Relaxed structures from a DFT study of W at the Σ5 (210)[001] symmetric tilt grain boundary in fcc Cu

They can include metastable forms and reference structures, such as a clean host or a free molecule. Learned potentials proposed many of the starting structures, and made any amorphous part.

A bicrystal and its third vector (Cu179W), relaxed in r2SCAN:
180
Lattice="10.727 0 0.0001 3.5757 7.9954 0.0001 0.0001 0.0002 24.7113" pbc="T T T"
Cu 2.684 3.896 0
Cu 6.261 3.9 0
Cu 9.828 3.901 0
Cu 4.469 7.895 0
Cu 8.048 7.887 0
Cu 11.617 7.891 0
Cu 4.47 2.348 1.132
Cu 8.044 2.351 1.133
Cu 11.618 2.35 1.133
Cu 6.257 6.347 1.133
Cu 9.832 6.344 1.133
Cu 13.406 6.347 1.133
Cu 2.682 0.762 1.668
Cu 6.257 0.761 1.669
Cu 9.83 0.761 1.668
Cu 4.469 4.759 1.675
Cu 8.043 4.761 1.678
Cu 11.619 4.759 1.668
Cu 2.682 3.195 2.557
Cu 6.256 3.195 2.56
Cu 9.831 3.196 2.561
Cu 4.469 7.192 2.557
Cu 8.045 7.193 2.561
Cu 11.619 7.192 2.561
Cu 0.892 1.552 3.397
Cu 4.47 1.556 3.401
Cu 8.044 1.555 3.401
Cu 2.677 5.552 3.402
Cu 6.255 5.554 3.405
Cu 9.836 5.555 3.405
Cu 4.469 3.973 4.158
Cu 8.044 3.975 4.154
Cu 11.619 3.972 4.154
Cu 6.255 7.971 4.153
Cu 9.833 7.972 4.155
Cu 13.406 7.971 4.152
Cu 2.678 2.376 4.957
Cu 6.259 2.378 4.966
Cu 9.833 2.376 4.963
Cu 4.466 6.374 4.966
Cu 8.045 6.372 4.968
Cu 11.622 6.373 4.97
Cu 0.889 0.773 5.775
Cu 4.47 0.775 5.772
Cu 8.046 0.773 5.779
Cu 2.685 4.764 5.782
Cu 6.253 4.772 5.784
Cu 9.831 4.767 5.781
Cu 4.466 3.172 6.561
Cu 8.044 3.179 6.556
Cu 11.622 3.173 6.559
Cu 6.255 7.177 6.555
Cu 9.834 7.173 6.556
Cu 13.406 7.171 6.559
Cu 2.679 1.574 7.361
Cu 6.261 1.576 7.367
Cu 9.828 1.577 7.369
Cu 4.464 5.568 7.377
Cu 8.046 5.57 7.375
Cu 11.621 5.56 7.366
Cu 2.678 3.967 8.197
Cu 6.255 3.974 8.183
Cu 9.834 3.97 8.187
Cu 4.459 7.976 8.17
Cu 8.05 7.975 8.165
Cu 11.623 7.966 8.179
Cu 4.471 2.394 8.939
Cu 8.044 2.397 8.942
Cu 11.615 2.394 8.945
Cu 6.248 6.393 8.927
Cu 9.851 6.385 8.931
Cu 13.396 6.381 8.938
Cu 2.684 0.759 9.76
Cu 6.269 0.755 9.761
Cu 9.814 0.756 9.77
Cu 4.467 4.743 9.789
Cu 11.622 4.744 9.792
Cu 8.042 4.77 9.775
Cu 6.273 3.205 10.644
Cu 4.441 7.184 10.627
Cu 8.072 7.19 10.622
Cu 2.682 3.172 10.721
Cu 9.814 3.193 10.667
Cu 11.619 7.184 10.689
Cu 0.871 1.596 11.21
Cu 4.5 1.607 11.21
Cu 8.035 1.599 11.221
Cu 2.682 5.586 11.219
Cu 6.257 5.637 11.218
Cu 9.83 5.592 11.218
Cu 6.243 0.033 12.355
Cu 9.836 0.043 12.355
W 2.689 0.095 12.356
Cu 4.498 4.044 12.355
Cu 8.033 4.043 12.356
Cu 11.597 4.051 12.355
Cu 0.871 1.596 13.501
Cu 4.5 1.608 13.501
Cu 8.035 1.6 13.49
Cu 2.682 5.587 13.492
Cu 6.257 5.637 13.493
Cu 9.83 5.593 13.493
Cu 2.682 3.173 13.99
Cu 9.814 3.193 14.044
Cu 11.62 7.185 14.022
Cu 6.273 3.206 14.067
Cu 4.441 7.184 14.084
Cu 8.072 7.19 14.089
Cu 6.27 0.755 14.95
Cu 9.814 0.756 14.941
Cu 4.467 4.743 14.922
Cu 11.623 4.744 14.919
Cu 8.042 4.77 14.936
Cu 2.684 0.759 14.951
Cu 4.472 2.394 15.772
Cu 8.045 2.398 15.769
Cu 11.615 2.394 15.766
Cu 6.248 6.393 15.784
Cu 9.851 6.385 15.779
Cu 13.396 6.381 15.773
Cu 2.678 3.967 16.514
Cu 6.256 3.974 16.528
Cu 9.834 3.97 16.524
Cu 4.459 7.976 16.541
Cu 8.05 7.975 16.546
Cu 11.623 7.967 16.532
Cu 2.679 1.574 17.35
Cu 6.261 1.576 17.344
Cu 9.828 1.577 17.342
Cu 4.464 5.569 17.334
Cu 8.046 5.571 17.336
Cu 11.621 5.56 17.345
Cu 4.466 3.172 18.15
Cu 8.044 3.18 18.155
Cu 11.622 3.173 18.152
Cu 6.256 7.178 18.156
Cu 9.834 7.173 18.155
Cu 13.406 7.171 18.152
Cu 0.889 0.773 18.936
Cu 4.47 0.775 18.938
Cu 8.046 0.773 18.932
Cu 2.685 4.765 18.929
Cu 6.253 4.772 18.927
Cu 9.831 4.767 18.93
Cu 6.259 2.379 19.745
Cu 9.833 2.376 19.748
Cu 4.466 6.374 19.745
Cu 8.046 6.373 19.743
Cu 11.622 6.373 19.741
Cu 2.678 2.376 19.754
Cu 4.469 3.973 20.553
Cu 8.044 3.975 20.557
Cu 11.619 3.973 20.557
Cu 6.256 7.971 20.558
Cu 9.833 7.973 20.556
Cu 13.407 7.971 20.559
Cu 0.892 1.553 21.314
Cu 4.47 1.556 21.31
Cu 8.044 1.555 21.31
Cu 2.678 5.552 21.308
Cu 6.255 5.554 21.306
Cu 9.836 5.555 21.306
Cu 8.045 7.194 22.15
Cu 11.619 7.192 22.15
Cu 2.682 3.195 22.154
Cu 6.256 3.195 22.151
Cu 9.832 3.197 22.15
Cu 4.469 7.192 22.153
Cu 2.682 0.762 23.043
Cu 6.257 0.761 23.041
Cu 9.83 0.762 23.043
Cu 4.469 4.759 23.036
Cu 8.043 4.761 23.033
Cu 11.62 4.759 23.043
Cu 4.47 2.348 23.579
Cu 8.044 2.351 23.578
Cu 11.618 2.351 23.579
Cu 6.257 6.347 23.578
Cu 9.832 6.344 23.578
Cu 13.406 6.347 23.578

A bicrystal and its third vector (Cu59W), relaxed in r2SCAN:
60
Lattice="5.3635 -3.9977 0 1.7878 3.9977 0 0.0002 0.0001 24.7876" pbc="T T T"
Cu 0.889 -0.077 0
Cu 4.466 -0.076 0
Cu 2.681 -1.629 1.133
Cu 6.253 -1.629 1.133
Cu 4.466 -3.218 1.682
Cu 2.679 0.784 1.678
Cu 4.468 -0.783 2.562
Cu 2.679 3.217 2.556
Cu 0.891 1.577 3.402
Cu 4.469 1.577 3.404
Cu 2.68 -0.005 4.154
Cu 6.257 -0.007 4.162
Cu 4.468 -1.602 4.972
Cu 2.681 2.395 4.962
Cu 0.895 0.791 5.778
Cu 4.469 0.786 5.777
Cu 2.677 -0.806 6.563
Cu 6.263 -0.809 6.567
Cu 4.469 -2.408 7.37
Cu 2.684 1.584 7.368
Cu 0.894 -0.014 8.186
Cu 4.473 -0.009 8.17
Cu 2.681 -1.597 8.945
Cu 6.261 -1.6 8.945
Cu 4.478 -3.221 9.771
Cu 2.68 0.764 9.788
Cu 4.503 -0.769 10.614
Cu 2.653 3.185 10.696
Cu 0.871 1.592 11.245
Cu 4.503 1.661 11.245
Cu 6.22 0.018 12.394
W 2.736 0.105 12.394
Cu 0.871 1.592 13.543
Cu 4.503 1.661 13.543
Cu 2.653 3.185 14.093
Cu 4.503 -0.769 14.174
Cu 4.478 -3.221 15.017
Cu 2.68 0.764 15
Cu 2.681 -1.598 15.843
Cu 6.262 -1.6 15.843
Cu 0.894 -0.014 16.602
Cu 4.474 -0.009 16.618
Cu 4.469 -2.408 17.418
Cu 2.684 1.584 17.42
Cu 2.677 -0.806 18.225
Cu 6.263 -0.809 18.221
Cu 0.895 0.791 19.01
Cu 4.469 0.786 19.012
Cu 4.468 -1.602 19.816
Cu 2.681 2.395 19.826
Cu 2.68 -0.005 20.634
Cu 6.257 -0.007 20.626
Cu 0.891 1.577 21.386
Cu 4.469 1.577 21.384
Cu 4.468 -0.783 22.227
Cu 2.68 3.218 22.232
Cu 4.466 -3.218 23.107
Cu 2.679 0.784 23.11
Cu 2.681 -1.629 23.655
Cu 6.253 -1.629 23.655

A bicrystal and its third vector (Cu29W), relaxed in r2SCAN:
30
Lattice="3.5757 0 -0.0001 -1.7878 3.9977 0 -0.0007 -0.0002 24.9249" pbc="T T T"
Cu -0.896 3.918 0.001
Cu 0.891 2.359 1.136
Cu 2.679 0.772 1.692
Cu -0.896 3.208 2.565
Cu 0.891 1.57 3.41
Cu 0.891 3.983 4.173
Cu -0.897 2.389 4.977
Cu 0.891 0.784 5.789
Cu 0.891 3.185 6.583
Cu 2.679 1.582 7.386
Cu -0.897 3.981 8.189
Cu 0.891 2.384 8.967
Cu 2.679 0.764 9.805
Cu -0.897 3.2 10.648
Cu 0.891 1.626 11.303
W 2.679 0.029 12.463
Cu 0.891 1.626 13.624
Cu -0.897 3.201 14.28
Cu 2.679 0.764 15.122
Cu 0.891 2.384 15.96
Cu -0.897 3.981 16.738
Cu 2.679 1.582 17.542
Cu 0.891 3.185 18.344
Cu 0.891 0.784 19.138
Cu -0.897 2.39 19.95
Cu 0.891 3.983 20.754
Cu 0.891 1.57 21.517
Cu -0.897 3.209 22.362
Cu 2.679 0.772 23.235
Cu 0.891 2.359 23.791
